Relaxed structures: BaTlO6I

In BaTlO6I, every O atom was replaced by S or Se. Each began in the structure of BaTlO6I, and the atoms and the lattice relaxed within its symmetry.

BaTlO6I (P312), relaxed in OFR2 (VASP):
{"group": "P312", "cell": {"a": 5.575, "c": 5.535}, "sites": [["Ba", "1f", "2/3", "1/3", 0.5], ["I", "1a", 0, 0, 0], ["O", "6l", 0.0172, 0.2861, 0.7986], ["Tl", "1c", "1/3", "2/3", 0]]}

BaTlO6I (P312), relaxed in r2SCAN+rVV10 (VASP):
{"group": "P312", "cell": {"a": 5.564, "c": 5.531}, "sites": [["Ba", "1f", "2/3", "1/3", 0.5], ["I", "1a", 0, 0, 0], ["O", "6l", 0.0174, 0.2843, 0.8011], ["Tl", "1c", "1/3", "2/3", 0]]}

BaTlO6I (P312), relaxed in HISS+SOC (our DFT code):
{"group": "P312", "cell": {"a": 5.512, "c": 5.598}, "sites": [["Ba", "1f", "2/3", "1/3", 0.5], ["I", "1a", 0, 0, 0], ["O", "6l", 0.0186, 0.2848, 0.808], ["Tl", "1c", "1/3", "2/3", 0]]}

BaTlS6I (P-6m2), unstable to distortion according to a learned potential, relaxed in PBEsol (our DFT code):
{"group": "P-6m2", "cell": {"a": 6.158, "c": 8.178}, "sites": [["Ba", "1d", "1/3", "2/3", 0.5], ["I", "1e", "2/3", "1/3", 0], ["S", "6n", 0.34, 0.17, 0.3801], ["Tl", "1a", 0, 0, 0]]}

BaTlS6I (P-6m2), unstable to distortion according to a learned potential, relaxed in OFR2 (VASP):
{"group": "P-6m2", "cell": {"a": 6.195, "c": 8.304}, "sites": [["Ba", "1d", "1/3", "2/3", 0.5], ["I", "1e", "2/3", "1/3", 0], ["S", "6n", 0.3385, 0.1693, 0.3823], ["Tl", "1a", 0, 0, 0]]}

BaTlS6I (P-6m2), unstable to distortion according to a learned potential, relaxed in r2SCAN+rVV10 (VASP):
{"group": "P-6m2", "cell": {"a": 6.25, "c": 8.312}, "sites": [["Ba", "1d", "1/3", "2/3", 0.5], ["I", "1e", "2/3", "1/3", 0], ["S", "6n", 0.3383, 0.1691, 0.3829], ["Tl", "1a", 0, 0, 0]]}

BaTlS6I (P-6m2), unstable to distortion according to a learned potential, relaxed in HSE06 (our DFT code):
{"group": "P-6m2", "cell": {"a": 6.24, "c": 8.974}, "sites": [["Ba", "1d", "1/3", "2/3", 0.5], ["I", "1e", "2/3", "1/3", 0], ["S", "6n", 0.3389, 0.1694, 0.3919], ["Tl", "1a", 0, 0, 0]]}

BaTlS6I (P-6m2), unstable to distortion according to a learned potential, relaxed in HISS+SOC (our DFT code):
{"group": "P-6m2", "cell": {"a": 6.221, "c": 8.745}, "sites": [["Ba", "1d", "1/3", "2/3", 0.5], ["I", "1e", "2/3", "1/3", 0], ["S", "6n", 0.3391, 0.1695, 0.39], ["Tl", "1a", 0, 0, 0]]}

BaTlSe6I (P-6m2), unstable to distortion according to a learned potential, relaxed in PBEsol (our DFT code):
{"group": "P-6m2", "cell": {"a": 6.502, "c": 8.221}, "sites": [["Ba", "1d", "1/3", "2/3", 0.5], ["I", "1e", "2/3", "1/3", 0], ["Se", "6n", 0.3398, 0.1699, 0.3632], ["Tl", "1a", 0, 0, 0]]}

BaTlSe6I (P-6m2), unstable to distortion according to a learned potential, relaxed in OFR2 (VASP):
{"group": "P-6m2", "cell": {"a": 6.526, "c": 8.359}, "sites": [["Ba", "1d", "1/3", "2/3", 0.5], ["I", "1e", "2/3", "1/3", 0], ["Se", "6n", 0.339, 0.1695, 0.3657], ["Tl", "1a", 0, 0, 0]]}

BaTlSe6I (P-6m2), unstable to distortion according to a learned potential, relaxed in r2SCAN+rVV10 (VASP):
{"group": "P-6m2", "cell": {"a": 6.587, "c": 8.443}, "sites": [["Ba", "1d", "1/3", "2/3", 0.5], ["I", "1e", "2/3", "1/3", 0], ["Se", "6n", 0.3386, 0.1693, 0.3675], ["Tl", "1a", 0, 0, 0]]}

BaTlSe6I (P-6m2), unstable to distortion according to a learned potential, relaxed in HSE06 (our DFT code):
{"group": "P-6m2", "cell": {"a": 6.576, "c": 8.845}, "sites": [["Ba", "1d", "1/3", "2/3", 0.5], ["I", "1e", "2/3", "1/3", 0], ["Se", "6n", 0.3396, 0.1698, 0.3744], ["Tl", "1a", 0, 0, 0]]}

BaTlSe6I (P-6m2), unstable to distortion according to a learned potential, relaxed in HISS+SOC (our DFT code):
{"group": "P-6m2", "cell": {"a": 6.561, "c": 8.711}, "sites": [["Ba", "1d", "1/3", "2/3", 0.5], ["I", "1e", "2/3", "1/3", 0], ["Se", "6n", 0.3394, 0.1697, 0.3734], ["Tl", "1a", 0, 0, 0]]}
